Relaxed structures from a DFT study of Sn on Zn's site next to Sn on Zn's site in ZnO (P63mc)

They can include metastable forms, forms that only their symmetry keeps from distorting, and reference structures, such as a clean host or a free molecule. Many lattices were held, and may come from another functional. Learned potentials proposed many of the starting structures, and made any amorphous part.

A supercell with the defect (70 O, 2 Sn and 68 Zn atoms, charge +2), relaxed in r2SCAN:
140
Lattice="0 11.2078 -5.2115 8.0885 -8.4059 -5.2115 -8.0885 -8.4059 -5.2115" pbc="T T T"
O 0.005 -9.34 -13.666
O 0.006 -3.731 -13.661
Zn -3.236 -1.903 -13.052
Zn -0.076 -7.516 -12.97
Zn -1.612 -4.673 -13.031
Zn 1.61 -4.604 -12.969
Zn 0 -1.855 -13.027
Zn 3.234 -1.862 -13.02
O -4.855 0.577 -11.306
O -0.004 -13.034 -11.055
O -1.584 -4.683 -11.064
O -3.188 -1.937 -11.075
O 0.001 -1.843 -11.054
O -1.609 -10.261 -11.043
O 1.624 -10.257 -11.049
O -3.223 -7.459 -11.046
O 0.012 -7.484 -11.024
O 3.235 -7.465 -11.02
O 1.623 -4.658 -11.027
O 3.235 -1.868 -11.048
O 1.599 0.926 -11.043
O 4.872 0.926 -11.043
O -1.728 0.991 -11.011
Zn -0.087 -14.864 -10.412
Zn -1.634 -12.126 -10.424
Zn 1.615 -12.119 -10.42
Zn 0.009 -9.347 -10.397
Zn -1.598 -6.533 -10.424
Zn 1.613 -6.526 -10.405
Zn -3.211 -3.801 -10.429
Zn -0.002 -3.714 -10.419
Zn 3.235 -3.721 -10.383
Zn -4.854 -1.203 -10.415
Zn -1.621 -0.978 -10.416
Zn 1.626 -0.937 -10.402
Zn 4.845 -0.937 -10.403
Sn -6.283 1.912 -10.422
Sn -3.423 1.913 -10.421
Zn 0.026 1.884 -10.412
Zn 3.235 1.856 -10.428
Zn 6.445 1.884 -10.411
O -4.853 -6.511 -8.465
O -1.593 -6.514 -8.452
O -6.474 -3.727 -8.455
O -3.231 -3.728 -8.454
O 0 -3.721 -8.452
O 6.472 -3.723 -8.454
O -4.854 -0.925 -8.467
O -1.623 -0.937 -8.454
O -0.002 1.86 -8.45
O 3.236 1.861 -8.452
O 1.608 4.641 -8.465
O 4.865 4.641 -8.464
O -4.853 4.659 -8.465
O -1.626 -12.137 -8.434
O 1.62 -12.147 -8.447
O -3.237 -9.323 -8.438
O -0.003 -9.347 -8.415
O 3.236 -9.347 -8.428
O 1.622 -6.542 -8.441
O 4.85 -6.543 -8.442
O 3.235 -3.731 -8.418
O 1.617 -0.934 -8.427
O 4.853 -0.933 -8.428
O -6.517 1.858 -8.38
O -3.191 1.859 -8.379
O 6.473 1.861 -8.449
O -1.621 4.676 -8.45
Zn -1.616 -10.277 -7.864
Zn -3.223 -7.423 -7.927
Zn 1.626 -10.284 -7.809
Zn 4.847 -10.284 -7.809
Zn 0.009 -7.467 -7.822
Zn 3.236 -7.473 -7.815
Zn 1.606 -4.672 -7.835
Zn 4.864 -4.673 -7.838
Zn -4.853 -4.642 -7.834
Zn -1.608 -4.648 -7.819
Zn -6.477 -1.873 -7.803
Zn -3.232 -1.873 -7.805
Zn 0.002 -1.869 -7.805
Zn 3.235 -1.864 -7.801
Zn 6.467 -1.87 -7.81
Zn -1.545 0.886 -7.76
Zn 1.627 0.938 -7.818
Zn 4.844 0.939 -7.816
Zn -0.002 3.732 -7.821
Zn 3.236 3.733 -7.839
Zn -3.226 3.801 -7.758
Zn 1.617 6.5 -7.843
Zn -1.617 6.552 -7.818
Zn -4.855 0.886 -7.728
O -6.533 -7.383 -5.894
O -3.172 -7.382 -5.896
O 1.59 -4.689 -5.862
O 4.881 -4.69 -5.863
O -4.854 -4.639 -5.856
O -0.033 3.724 -5.854
O 3.236 3.737 -5.857
O 1.569 6.468 -5.865
O -0.001 -7.482 -5.844
O 3.236 -7.49 -5.843
O 6.473 -7.483 -5.844
O -1.613 -4.628 -5.843
O -3.243 -1.851 -5.838
O -0.01 -1.855 -5.829
O 3.235 -1.872 -5.808
O -1.628 0.922 -5.813
O 1.609 0.947 -5.836
O -3.242 3.747 -5.817
O -1.619 6.563 -5.844
O 0.11 9.395 -5.798
Zn 3.236 -3.789 -5.304
Zn -4.851 -6.454 -5.219
Zn -1.53 -6.458 -5.2
Zn 1.631 -6.548 -5.227
Zn 4.842 -6.548 -5.226
Zn -3.234 -3.713 -5.21
Zn 0.017 -3.72 -5.211
Zn -4.853 -0.934 -5.182
Zn -1.629 -0.941 -5.184
Zn 1.606 -0.92 -5.243
Zn 4.864 -0.92 -5.244
Zn -3.23 1.88 -5.194
Zn -0.017 1.873 -5.216
Zn 3.237 1.875 -5.245
Zn 1.594 4.605 -5.218
Zn -1.616 4.691 -5.211
Zn 0.003 7.429 -5.206
O 3.235 -3.844 -3.335
O -3.239 -3.741 -3.236
O 0.009 -3.73 -3.222
O -1.613 -0.942 -3.203
O 1.62 -0.917 -3.227
O -0.026 1.892 -3.242
Zn 3.235 -1.969 -2.878
Zn 0.002 -1.871 -2.65
Zn 1.604 0.984 -2.718
Zn -1.625 0.938 -2.61
Zn -0.006 3.758 -2.607
